Relaxed point defects in Ga2Se3 (Cc)

Each is one defect in a periodic cell, named by the atoms that it adds and removes. Nearby atoms may have rearranged, and its site needn't be the most stable one. Unless it was free, the lattice is the bulk crystal's, which may come from another functional.

Ga in place of one Se atom (Ga21Se29, charge +3), relaxed in r2SCAN+rVV10:
50
Lattice="-8.8207 0 6.2967 7.8717 5.8492 6.3093 -7.8717 5.8492 -6.3093" pbc="T T T"
Ga -5.495 6.776 -3.085
Se -3.326 3.024 -2.441
Se -6.887 4.866 -2.435
Se -3.32 6.743 -2.253
Se -9.983 6.832 -2.3
Ga -13.221 4.833 -0.06
Ga -3.298 3.015 0.016
Ga -6.594 4.801 0.008
Ga -6.784 8.79 -0.028
Ga -0.257 8.835 -0.007
Se -7.973 6.743 0.647
Se -7.821 2.773 0.701
Se -0.868 2.981 0.688
Se -14.68 6.699 0.725
Se -1.311 6.778 0.727
Se -4.442 8.651 0.712
Se -4.442 4.854 0.946
Se -1.13 10.785 0.911
Se -11.136 4.834 0.952
Ga -4.242 0.97 3.08
Ga -7.897 2.858 3.142
Ga -1.11 2.915 3.117
Ga -7.812 6.84 3.053
Ga -4.473 8.815 3.138
Ga -0.979 6.825 3.165
Ga -11.216 8.721 3.219
Ga 2.189 8.687 3.3
Se -5.495 3.024 3.838
Se 1.224 2.992 3.83
Se -2.348 4.913 3.841
Se -5.689 10.788 3.842
Se -9.008 4.914 3.912
Se 4.282 4.886 3.886
Se -5.535 6.733 3.873
Se -8.851 8.895 3.854
Se -2.161 8.864 3.869
Se 1.212 6.685 3.963
Ga -5.271 2.393 6.11
Ga -2.019 4.829 6.237
Ga 4.583 4.867 6.329
Ga -8.515 5.098 6.316
Ga -6.116 6.344 6.28
Ga -2.287 8.799 6.289
Se -3.517 6.673 7.038
Se 3.307 6.841 6.991
Se -3.165 2.813 7.062
Se -6.683 8.715 7.051
Se 0.107 4.87 7.197
Ga -3.177 6.791 9.549
Se -0.974 6.744 10.3

Ga in place of one Se atom (Ga21Se29, charge +5), relaxed in r2SCAN+rVV10:
50
Lattice="-8.8207 0 6.2967 7.8717 5.8492 6.3093 -7.8717 5.8492 -6.3093" pbc="T T T"
Ga -5.464 6.878 -3.11
Se -6.914 4.992 -2.421
Se -3.313 3.135 -2.338
Se -10.077 6.831 -2.286
Se -3.293 6.877 -2.265
Ga -12.877 5.41 -0.186
Ga -0.757 8.703 -0.199
Ga -0.066 4.856 -0.038
Ga -6.778 8.837 0.001
Ga -3.41 3.003 0.115
Ga -6.599 4.925 0.056
Se -7.749 2.839 0.652
Se -1.048 2.785 0.747
Se -14.626 6.8 0.705
Se -8.008 6.813 0.68
Se -4.432 8.706 0.694
Se -1.47 6.663 0.766
Se -4.43 4.96 0.922
Se -1.114 10.701 0.88
Se -11.156 4.786 1.141
Ga -4.324 1.093 3.063
Ga -7.863 2.897 3.108
Ga -7.89 6.881 3.089
Ga -11.236 8.832 3.09
Ga -4.404 8.984 3.092
Ga -1.158 2.912 3.191
Ga -1.004 6.898 3.183
Se 1.299 6.749 3.651
Se -5.494 6.847 3.71
Ga 2.192 8.833 3.733
Se -5.52 3.118 3.79
Se -8.85 8.97 3.844
Se -2.096 8.993 3.823
Se 1.184 3.048 3.859
Se -9.061 4.916 3.856
Se -2.321 4.97 3.907
Se 4.265 4.973 3.887
Se -5.707 10.865 3.886
Ga -5.317 6.39 5.989
Ga -5.539 2.898 6.19
Ga -2.162 8.975 6.23
Ga -1.932 4.792 6.283
Ga 4.554 4.939 6.332
Se -3.24 2.857 6.976
Se 3.184 6.84 6.98
Se -3.242 6.826 7.096
Se -6.616 4.863 7.239
Se 0.148 4.891 7.298
Ga -3.183 6.88 9.697
Se -0.951 6.812 10.323

Ga in place of one Se atom (Ga21Se29, charge -1), relaxed in r2SCAN+rVV10:
50
Lattice="-8.8207 0 6.2967 7.8717 5.8492 6.3093 -7.8717 5.8492 -6.3093" pbc="T T T"
Ga -5.544 6.729 -3.195
Se -3.317 2.961 -2.479
Se -6.781 4.752 -2.544
Se -9.987 6.85 -2.304
Se -3.398 6.823 -2.266
Ga -3.359 2.922 -0.069
Ga -13.115 4.767 -0.052
Ga -6.506 4.767 -0.129
Ga -6.766 8.766 -0.018
Se -7.721 2.789 0.685
Se -1.032 2.789 0.703
Se -14.545 6.727 0.67
Se -7.818 6.705 0.741
Se -1.378 6.718 0.702
Se -4.378 4.838 0.835
Se -10.907 5.001 0.755
Se -4.445 8.648 0.752
Se -1.067 10.644 0.831
Ga 2.275 8.4 2.833
Ga -4.26 1.089 3.096
Ga -7.839 2.92 3.12
Ga -1.149 2.937 3.139
Ga -0.977 6.811 3.116
Ga -11.286 8.731 3.066
Ga -7.723 6.883 3.182
Ga -4.535 8.887 3.191
Se -8.979 8.879 3.728
Se -5.502 3.116 3.82
Se -2.175 8.844 3.841
Se -5.628 10.946 3.805
Se 1.195 2.954 3.85
Se -9.032 4.933 3.867
Se -2.382 4.935 3.854
Se 4.329 4.936 3.873
Se 1.107 6.771 4.139
Se -5.676 7.146 4.432
Ga -8.888 8.691 6.199
Ga -5.638 2.966 6.261
Ga 4.648 4.825 6.319
Ga -8.781 4.871 6.319
Ga -2.057 4.866 6.281
Ga -2.179 8.83 6.292
Ga -6.545 8.648 6.659
Se -3.302 2.86 6.944
Se 3.32 6.786 6.984
Se -3.354 6.804 7.064
Se 0.103 4.842 7.17
Se -6.605 4.913 7.191
Ga -3.052 6.819 9.51
Se -0.874 6.805 10.34

Ga in place of one Se atom (Ga21Se29, charge -3), loosely relaxed in r2SCAN+rVV10:
50
Lattice="-8.8207 0 6.2967 7.8717 5.8492 6.3093 -7.8717 5.8492 -6.3093" pbc="T T T"
Ga -5.663 7.204 -2.666
Se -3.43 2.974 -2.534
Se -6.89 4.973 -2.388
Se -9.91 6.99 -2.362
Se -3.327 6.868 -2.269
Ga -6.58 8.284 -0.481
Ga -3.513 2.892 -0.09
Ga -6.689 4.721 0.027
Ga -0.133 8.795 -0.015
Ga -13.282 4.95 0.073
Se -1.207 2.846 0.472
Se -7.767 2.646 0.721
Se -1.345 6.827 0.679
Se -4.488 4.817 0.805
Se -8.031 6.574 0.77
Se -4.345 8.653 0.797
Se -11.093 4.77 0.903
Se -0.999 10.786 0.879
Se -14.551 6.733 0.955
Ga -1.144 3.051 2.847
Se 1.198 3.575 3.023
Ga -7.664 6.768 3.126
Ga -1.044 6.893 3.073
Ga -11.115 8.718 3.059
Ga 2.088 8.841 3.083
Ga -4.264 1.077 3.161
Ga -7.836 2.915 3.157
Ga -4.539 8.809 3.178
Se -2.374 4.974 3.802
Se -8.79 8.848 3.825
Se -5.532 2.986 3.908
Se -9.015 4.916 3.879
Se 4.418 4.88 3.946
Se -2.187 8.905 3.894
Se -5.626 10.86 3.915
Se -5.502 6.835 4.04
Se 1.108 6.929 4.034
Ga -1.892 4.641 6.219
Ga -2.231 8.7 6.313
Ga 4.678 4.805 6.407
Ga -8.459 4.877 6.389
Ga -5.786 3.146 6.512
Se 0.337 4.487 6.836
Se -3.187 2.733 6.967
Se -3.29 6.606 6.977
Se 3.252 6.704 7.033
Se -6.583 8.686 6.95
Ga -6.406 5.318 7.752
Ga -3.135 6.797 9.422
Se -0.971 6.8 10.295

Ga in place of one Se atom (Ga21Se29, charge +2, atomic moments summing to 0.6 μB), relaxed in r2SCAN+rVV10:
50
Lattice="-8.8207 0 6.2967 7.8717 5.8492 6.3093 -7.8717 5.8492 -6.3093" pbc="T T T"
Ga -5.452 6.694 -3.209
Se -3.331 2.998 -2.499
Se -6.856 4.815 -2.468
Se -10.025 6.807 -2.296
Se -3.322 6.793 -2.275
Ga -13.208 4.86 -0.068
Ga -3.472 2.967 -0.048
Ga -6.569 4.868 -0.013
Ga -6.72 8.867 -0.026
Ga -0.128 8.861 -0.049
Ga -0.003 4.957 0.075
Se -1.106 2.831 0.632
Se -7.922 6.825 0.631
Se -4.386 8.702 0.645
Se -7.765 2.856 0.705
Se -14.623 6.746 0.689
Se -1.393 6.867 0.663
Se -1.082 10.815 0.827
Se -11.074 4.869 0.875
Se -4.422 4.879 0.907
Ga 1.959 4.747 1.835
Ga 2.257 8.713 3.021
Ga -1.241 2.878 3.058
Ga -1.06 6.821 3.072
Ga -7.602 6.896 3.09
Ga -11.124 8.7 3.111
Ga -4.449 8.781 3.105
Ga -4.334 1.051 3.184
Ga -7.82 2.927 3.171
Se 1.288 6.555 3.635
Se 1.163 2.937 3.712
Se -2.353 4.91 3.833
Se 4.398 4.909 3.812
Se -8.806 8.909 3.806
Se -2.082 8.884 3.845
Se -5.651 10.789 3.825
Se -8.927 4.984 3.925
Se -5.424 6.817 3.933
Se -5.515 3.107 3.995
Ga -2.013 4.87 6.269
Ga 4.604 4.918 6.311
Ga -2.238 8.781 6.293
Ga -5.534 2.973 6.477
Se -6.577 8.658 6.891
Se -3.164 2.814 6.982
Se -3.43 6.736 6.985
Se 3.239 6.815 7.03
Se 0.172 4.969 7.087
Ga -3.06 6.837 9.403
Se -0.917 6.815 10.31

Ga in place of one Se atom (Ga21Se29, charge +4, atomic moments summing to 0.6 μB), loosely relaxed in r2SCAN+rVV10:
50
Lattice="-8.8207 0 6.2967 7.8717 5.8492 6.3093 -7.8717 5.8492 -6.3093" pbc="T T T"
Ga -5.454 6.871 -3.129
Se -3.292 3.104 -2.354
Se -6.896 4.971 -2.449
Se -10.042 6.821 -2.303
Se -3.283 6.86 -2.281
Ga -12.909 5.372 -0.182
Ga -0.654 8.695 -0.208
Ga -6.606 4.911 0.035
Ga -6.798 8.837 -0.001
Ga -3.41 2.984 0.098
Se -7.746 2.826 0.649
Se -1.06 2.765 0.736
Se -1.426 6.666 0.742
Se -14.609 6.825 0.693
Se -7.999 6.801 0.686
Se -4.452 8.699 0.698
Se -4.425 4.958 0.879
Se -1.085 10.68 0.879
Se -11.134 4.798 1.1
Ga -4.304 1.065 3.073
Ga -7.838 2.889 3.104
Ga -7.774 6.849 3.094
Ga -11.208 8.807 3.072
Ga -4.443 8.887 3.11
Ga -1.151 2.918 3.178
Ga -1.004 6.89 3.17
Se 1.293 6.734 3.702
Ga 2.22 8.812 3.687
Se -5.492 3.101 3.767
Se -9.028 4.915 3.849
Se -8.817 8.935 3.811
Se -2.119 8.959 3.84
Se 1.191 3.035 3.863
Se -2.332 4.966 3.873
Se 4.317 4.959 3.876
Se -5.472 6.816 3.882
Se -5.691 10.839 3.873
Ga -5.545 2.983 6.178
Ga -8.852 4.82 6.265
Ga -2.011 4.832 6.269
Ga 4.583 4.905 6.321
Ga -5.781 7.039 6.34
Ga -2.187 8.892 6.262
Se -3.247 2.855 6.951
Se 3.213 6.81 6.983
Se -3.324 6.827 7.087
Se -6.645 4.865 7.24
Se 0.101 4.906 7.254
Ga -3.13 6.866 9.598
Se -0.93 6.82 10.343

Ga in place of one Se atom (Ga21Se29, charge -2, atomic moments summing to 0.6 μB), loosely relaxed in r2SCAN+rVV10:
50
Lattice="-8.8207 0 6.2967 7.8717 5.8492 6.3093 -7.8717 5.8492 -6.3093" pbc="T T T"
Se -3.407 2.996 -2.526
Se -6.906 5.014 -2.395
Se -9.89 6.997 -2.365
Ga -5.699 7.258 -2.429
Se -3.35 6.862 -2.302
Ga -6.599 8.312 -0.323
Ga -3.529 2.927 -0.088
Ga -6.708 4.724 0.022
Ga -13.278 4.906 0.034
Ga -0.123 8.814 -0.022
Se -1.211 2.889 0.493
Se -7.78 2.657 0.748
Se -1.402 6.867 0.693
Se -4.513 4.837 0.829
Se -8.036 6.589 0.792
Se -4.331 8.661 0.796
Se -11.098 4.763 0.892
Se -14.513 6.714 0.893
Se -1.02 10.795 0.859
Ga -1.138 3.073 2.878
Se 1.227 3.577 3.081
Ga -7.639 6.82 3.141
Ga -1.009 6.902 3.104
Ga -11.13 8.742 3.098
Ga 2.102 8.869 3.099
Ga -4.242 1.062 3.158
Ga -7.83 2.9 3.193
Ga -4.497 8.819 3.178
Se -9.022 4.952 3.839
Se -2.372 4.998 3.803
Se -8.791 8.884 3.825
Se -5.492 3.012 3.917
Se 4.392 4.912 3.899
Se -2.153 8.918 3.899
Se -5.614 10.853 3.881
Se -5.483 6.857 4.044
Se 1.153 6.935 4.018
Ga -1.887 4.693 6.216
Ga -8.732 4.998 6.297
Ga -2.244 8.687 6.317
Ga -5.518 2.873 6.429
Ga 4.661 4.83 6.358
Se 0.338 4.542 6.862
Se -3.091 2.708 6.984
Se -3.323 6.596 6.996
Se 3.264 6.728 7.035
Se -6.596 8.657 6.975
Ga -6.614 4.784 7.405
Ga -3.109 6.82 9.434
Se -0.957 6.796 10.335
